Relaxed crystal structures

Sn2(SO4)F2 (C2/c), relaxed in r2SCAN+rVV10:
{"group": "C2/c", "cell": {"a": 13.195, "b": 4.637, "c": 9.483, "beta": 112.52}, "sites": [["Sn", "8f", 0.168, 0.4416, 0.0849], ["S", "4e", 0, 0.1053, 0.25], ["F", "8f", 0.2392, 0.0265, 0.1712], ["O", "8f", 0.0309, 0.2997, 0.1453], ["O", "8f", 0.095, 0.932, 0.342]]}

SnB2O3F2 (P3), relaxed in r2SCAN+rVV10:
{"group": "P3", "cell": {"a": 4.456, "c": 4.722}, "sites": [["Sn", "1a", 0, 0, 0.35], ["O", "3d", 0.3749, 0.0015, -0.0098], ["B", "1b", "1/3", "2/3", 0.046], ["F", "1b", "1/3", "2/3", 0.3835], ["B", "1c", "2/3", "1/3", 0.8966], ["F", "1c", "2/3", "1/3", 0.5905]]}

SnB2O3F2 (P3), relaxed in r2SCAN+rVV10:
{"group": "P3", "cell": {"a": 7.74, "c": 4.763}, "sites": [["Sn", "3d", 0.6839, 0.6765, 0.35], ["B", "1a", 0, 0, 0.9283], ["F", "1a", 0, 0, 0.6276], ["B", "1b", "1/3", "2/3", 0.0982], ["F", "1b", "1/3", "2/3", 0.4136], ["B", "1c", "2/3", "1/3", 0.0616], ["F", "1c", "2/3", "1/3", 0.3928], ["B", "3d", 0.0016, 0.662, 0.9227], ["F", "3d", 0.0122, 0.6649, 0.6237], ["O", "3d", 0.7955, 0.9291, 0.0287], ["O", "3d", 0.1231, 0.5805, 1.0322], ["O", "3d", 0.4594, 0.25, 1.0019]]}

SnWO4 (Pnma), relaxed in r2SCAN+rVV10:
{"group": "Pnma", "cell": {"a": 9.02, "b": 6.102, "c": 7.557}, "sites": [["Sn", "4c", 0.2556, 0.25, 0.2281], ["W", "4c", 0.0712, 0.25, 0.6718], ["O", "4c", 0.9041, 0.25, 0.55], ["O", "4c", 0.2226, 0.25, 0.524], ["O", "8d", 0.0872, 1.0023, 0.7989]]}
